Relaxed structures: Fm-3m LaN(100) on F-43m CdS(100)

5 cells of LaN(100) on 4 of CdS(100), with [031] along [01-1]; the film is strained by −0.9% and −0.9% in the plane and +0.8% along its normal. The learned potential PET-MAD placed the film on the substrate, for up to three pairs of terminations. DFT then relaxed up to 6 Å on each side of the interface, with the rest of the substrate held and the rest of the film rigid, and the same atoms of each slab alone.

The interface (32 Cd, 45 La, 45 N and 32 S atoms), relaxed in r2SCAN+rVV10:
154
Lattice="0 8.2902 0 -8.2902 0 0 0 0 60.48" pbc="T T F"
Cd -4.143 4.137 7.904
Cd -8.288 8.282 7.904
S -6.468 4.144 8.108
S -1.817 4.143 8.105
S -5.963 8.288 8.105
S -2.323 8.289 8.108
Cd -6.217 2.069 9.595
Cd -2.072 2.071 9.598
Cd -6.217 6.216 9.598
Cd -2.072 6.214 9.595
S -4.145 2.085 11.08
S 0.001 2.061 11.08
S -4.144 6.206 11.08
S 0 6.23 11.08
Cd -4.145 0 12.53
Cd 0 0 12.53
Cd -4.145 4.145 12.53
Cd 0 4.145 12.53
S -6.218 0 13.995
S -2.072 0 13.995
S -6.218 4.145 13.995
S -2.072 4.145 13.995
Cd -6.218 2.072 15.461
Cd -2.072 2.072 15.461
Cd -6.218 6.218 15.461
Cd -2.072 6.218 15.461
S -4.145 2.072 16.926
S 0 2.072 16.926
S -4.145 6.218 16.926
S 0 6.218 16.926
Cd -4.145 0 18.392
Cd 0 0 18.392
Cd -4.145 4.145 18.392
Cd 0 4.145 18.392
S -6.218 0 19.857
S -2.072 0 19.857
S -6.218 4.145 19.857
S -2.072 4.145 19.857
Cd -6.218 2.072 21.323
Cd -2.072 2.072 21.323
Cd -6.218 6.218 21.323
Cd -2.072 6.218 21.323
S -4.145 2.072 22.788
S 0 2.072 22.788
S -4.145 6.218 22.788
S 0 6.218 22.788
Cd -4.145 0 24.254
Cd 0 0 24.254
Cd -4.145 4.145 24.254
Cd 0 4.145 24.254
S -2.078 0.094 25.65
S -2.067 4.063 25.644
S -6.211 0.021 25.75
S -6.218 4.125 25.776
Cd -2.057 6.218 26.863
Cd -2.102 2.093 27.226
Cd -6.15 6.234 27.232
Cd -6.215 2.057 27.316
S -3.964 5.789 28.54
S -0.095 6.716 28.491
S -4.081 1.782 28.779
S -0.087 2.291 28.762
Cd -0.9 4.565 29.436
Cd -2.923 7.903 29.426
La -5.318 0.464 31.621
La -1.96 2.123 31.57
La -6.796 3.668 31.642
N -1.135 4.589 31.636
La -3.696 5.369 31.585
La -0.142 7.13 31.567
N -2.634 7.942 31.624
N -7.567 1.213 31.902
N -4.428 3.059 31.917
N -6.041 6.302 31.858
N -1.912 2.106 34.053
N -6.919 3.754 34.112
N -5.177 0.436 34.172
La -1.086 4.615 34.171
N -3.529 5.459 34.203
La -6.058 6.249 34.248
N -0.278 7.049 34.181
La -2.739 7.883 34.175
La -7.741 1.283 34.255
La -4.38 2.91 34.269
La -5.224 0.447 36.92
N -7.711 1.276 36.92
La -1.907 2.105 36.92
N -4.395 2.934 36.92
La -6.882 3.763 36.92
N -1.079 4.592 36.92
La -3.566 5.421 36.92
N -6.053 6.25 36.92
La -0.249 7.079 36.92
N -2.736 7.908 36.92
N -5.224 0.447 39.587
La -7.711 1.276 39.587
N -1.907 2.105 39.587
La -4.395 2.934 39.587
N -6.882 3.763 39.587
La -1.079 4.592 39.587
N -3.566 5.421 39.587
La -6.053 6.25 39.587
N -0.249 7.079 39.587
La -2.736 7.908 39.587
La -5.224 0.447 42.253
N -7.711 1.276 42.253
La -1.907 2.105 42.253
N -4.395 2.934 42.253
La -6.882 3.763 42.253
N -1.079 4.592 42.253
La -3.566 5.421 42.253
N -6.053 6.25 42.253
La -0.249 7.079 42.253
N -2.736 7.908 42.253
N -5.224 0.447 44.92
La -7.711 1.276 44.92
N -1.907 2.105 44.92
La -4.395 2.934 44.92
N -6.882 3.763 44.92
La -1.079 4.592 44.92
N -3.566 5.421 44.92
La -6.053 6.25 44.92
N -0.249 7.079 44.92
La -2.736 7.908 44.92
La -5.224 0.447 47.587
N -7.711 1.276 47.587
La -1.907 2.105 47.587
N -4.395 2.934 47.587
La -6.882 3.763 47.587
N -1.079 4.592 47.587
La -3.566 5.421 47.587
N -6.053 6.25 47.587
La -0.249 7.079 47.587
N -2.736 7.908 47.587
La -7.709 1.274 50.192
La -4.393 2.932 50.192
La -1.077 4.59 50.192
La -6.051 6.248 50.192
La -2.735 7.906 50.192
N -5.223 0.45 50.274
N -1.907 2.108 50.274
N -6.881 3.766 50.274
N -3.565 5.424 50.274
N -0.249 7.082 50.274
N -7.705 1.27 52.638
N -4.389 2.928 52.638
N -1.073 4.585 52.638
N -6.047 6.244 52.638
N -2.731 7.902 52.638
La -5.222 0.445 52.738
La -1.906 2.103 52.738
La -6.88 3.761 52.738
La -3.564 5.419 52.738
La -0.248 7.077 52.738

The strained slab of Fm-3m LaN(100) alone (45 La and 45 N atoms), relaxed in r2SCAN+rVV10:
90
Lattice="0 8.2902 0 -8.2902 0 0 0 0 34.56" pbc="T T F"
La -5.208 0.452 6.662
La -1.893 2.11 6.662
La -6.867 3.768 6.662
La -3.55 5.426 6.662
La -0.234 7.084 6.662
N -7.69 1.278 6.825
N -4.374 2.936 6.825
N -1.058 4.594 6.825
N -6.032 6.252 6.825
N -2.716 7.91 6.825
N -5.207 0.452 9.135
N -1.891 2.11 9.135
N -6.865 3.768 9.135
N -3.549 5.426 9.135
N -0.233 7.084 9.135
La -7.694 1.28 9.237
La -4.378 2.938 9.237
La -1.062 4.596 9.237
La -6.037 6.254 9.237
La -2.72 7.912 9.237
La -5.207 0.451 11.944
N -7.694 1.28 11.944
La -1.891 2.109 11.944
N -4.378 2.938 11.944
La -6.865 3.767 11.944
N -1.062 4.596 11.944
La -3.549 5.425 11.944
N -6.036 6.255 11.944
La -0.233 7.083 11.944
N -2.72 7.912 11.944
N -5.207 0.451 14.61
La -7.694 1.28 14.61
N -1.891 2.109 14.61
La -4.378 2.938 14.61
N -6.865 3.767 14.61
La -1.062 4.596 14.61
N -3.549 5.425 14.61
La -6.036 6.255 14.61
N -0.233 7.083 14.61
La -2.72 7.912 14.61
La -5.207 0.451 17.277
N -7.694 1.28 17.277
La -1.891 2.109 17.277
N -4.378 2.938 17.277
La -6.865 3.767 17.277
N -1.062 4.596 17.277
La -3.549 5.425 17.277
N -6.036 6.255 17.277
La -0.233 7.083 17.277
N -2.72 7.912 17.277
N -5.207 0.451 19.944
La -7.694 1.28 19.944
N -1.891 2.109 19.944
La -4.378 2.938 19.944
N -6.865 3.767 19.944
La -1.062 4.596 19.944
N -3.549 5.425 19.944
La -6.036 6.255 19.944
N -0.233 7.083 19.944
La -2.72 7.912 19.944
La -5.207 0.451 22.611
N -7.694 1.28 22.611
La -1.891 2.109 22.611
N -4.378 2.938 22.611
La -6.865 3.767 22.611
N -1.062 4.596 22.611
La -3.549 5.425 22.611
N -6.036 6.255 22.611
La -0.233 7.083 22.611
N -2.72 7.912 22.611
La -7.693 1.278 25.215
La -4.377 2.937 25.215
La -1.061 4.595 25.215
La -6.035 6.253 25.215
La -2.719 7.911 25.215
N -5.207 0.454 25.298
N -1.891 2.112 25.298
N -6.865 3.77 25.298
N -3.549 5.428 25.298
N -0.233 7.086 25.298
N -7.689 1.274 27.662
N -4.373 2.932 27.662
N -1.057 4.59 27.662
N -6.031 6.248 27.662
N -2.715 7.906 27.662
La -5.206 0.45 27.761
La -1.889 2.108 27.761
La -6.864 3.766 27.761
La -3.548 5.424 27.761
La -0.232 7.082 27.761

The interface (32 Cd, 45 La, 45 N and 32 S atoms), relaxed in r2SCAN+rVV10:
154
Lattice="0 8.2902 0 -8.2902 0 0 0 0 60.48" pbc="T T F"
S -6.318 4.136 6.551
S -2.173 8.281 6.551
Cd -2.044 1.603 8.297
Cd -6.193 2.537 8.309
Cd -6.189 5.748 8.297
Cd -2.048 6.682 8.309
S -8.282 2.068 9.712
S -4.129 2.076 9.709
S -8.274 6.221 9.709
S -4.137 6.213 9.712
Cd -4.167 0.001 11.18
Cd -4.126 4.144 11.186
Cd -0.021 4.146 11.18
Cd -8.271 8.289 11.186
S -6.218 0 12.639
S -2.072 0 12.639
S -6.218 4.145 12.639
S -2.072 4.145 12.639
Cd -6.218 2.072 14.104
Cd -2.072 2.072 14.104
Cd -6.218 6.218 14.104
Cd -2.072 6.218 14.104
S -4.145 2.072 15.57
S 0 2.072 15.57
S -4.145 6.218 15.57
S 0 6.218 15.57
Cd -4.145 0 17.035
Cd 0 0 17.035
Cd -4.145 4.145 17.035
Cd 0 4.145 17.035
S -6.218 0 18.501
S -2.072 0 18.501
S -6.218 4.145 18.501
S -2.072 4.145 18.501
Cd -6.218 2.072 19.966
Cd -2.072 2.072 19.966
Cd -6.218 6.218 19.966
Cd -2.072 6.218 19.966
S -4.145 2.072 21.432
S 0 2.072 21.432
S -4.145 6.218 21.432
S 0 6.218 21.432
Cd -4.145 0 22.897
Cd 0 0 22.897
Cd -4.145 4.145 22.897
Cd 0 4.145 22.897
S -6.218 0 24.363
S -2.072 0 24.363
S -6.218 4.145 24.363
S -2.072 4.145 24.363
Cd -2.075 2.044 25.821
Cd -6.2 2.059 25.837
Cd -6.232 6.231 25.844
Cd -2.076 6.246 25.822
S -8.28 1.859 27.273
S -4.136 2.022 27.312
S -0.015 6.275 27.326
S -4.153 6.423 27.286
Cd -0.402 4.041 28.264
Cd -3.736 4.252 28.284
Cd -3.67 0.084 29.117
Cd -0.468 8.231 29.127
S -6.209 0.005 30.034
S -2.076 3.999 30.09
La -7.078 1.635 32.415
La -5.425 6.657 32.416
La -2.11 0.03 32.514
La -3.783 3.333 32.507
La -0.479 5.004 32.507
N -6.148 4.246 32.684
N -4.401 0.99 32.828
N -2.925 5.995 32.836
N -7.921 7.466 32.839
N -1.033 2.49 32.852
La -6.245 4.171 35.148
La -4.588 0.855 35.202
La -1.25 2.506 35.199
N -3.749 3.378 35.173
N -0.433 4.998 35.183
La -2.94 5.845 35.2
La -7.89 7.49 35.205
N -2.078 0.046 35.309
N -7.02 1.687 35.275
N -5.425 6.665 35.258
La -2.086 0.033 37.888
N -4.574 0.862 37.888
La -7.061 1.691 37.888
N -1.257 2.52 37.888
La -3.744 3.349 37.888
N -6.231 4.178 37.888
La -0.428 5.007 37.888
N -2.915 5.836 37.888
La -5.402 6.665 37.888
N -7.89 7.494 37.888
N -2.086 0.033 40.555
La -4.574 0.862 40.555
N -7.061 1.691 40.555
La -1.257 2.52 40.555
N -3.744 3.349 40.555
La -6.231 4.178 40.555
N -0.428 5.007 40.555
La -2.915 5.836 40.555
N -5.402 6.665 40.555
La -7.89 7.494 40.555
La -2.086 0.033 43.221
N -4.574 0.862 43.221
La -7.061 1.691 43.221
N -1.257 2.52 43.221
La -3.744 3.349 43.221
N -6.231 4.178 43.221
La -0.428 5.007 43.221
N -2.915 5.836 43.221
La -5.402 6.665 43.221
N -7.89 7.494 43.221
N -2.086 0.033 45.888
La -4.574 0.862 45.888
N -7.061 1.691 45.888
La -1.257 2.52 45.888
N -3.744 3.349 45.888
La -6.231 4.178 45.888
N -0.428 5.007 45.888
La -2.915 5.836 45.888
N -5.402 6.665 45.888
La -7.89 7.494 45.888
La -2.086 0.033 48.555
N -4.574 0.862 48.555
La -7.061 1.691 48.555
N -1.257 2.52 48.555
La -3.744 3.349 48.555
N -6.231 4.178 48.555
La -0.428 5.007 48.555
N -2.915 5.836 48.555
La -5.402 6.665 48.555
N -7.89 7.494 48.555
N -2.086 0.036 51.242
La -4.572 0.86 51.16
N -7.06 1.694 51.242
La -1.256 2.518 51.16
N -3.744 3.352 51.242
La -6.23 4.176 51.16
N -0.428 5.01 51.242
La -2.914 5.834 51.16
N -5.402 6.668 51.242
La -7.888 7.492 51.16
N -4.568 0.856 53.606
N -1.252 2.514 53.606
N -6.226 4.172 53.606
N -2.91 5.83 53.606
N -7.884 7.488 53.606
La -2.085 0.031 53.706
La -7.059 1.69 53.706
La -3.743 3.348 53.706
La -0.427 5.005 53.706
La -5.401 6.664 53.706
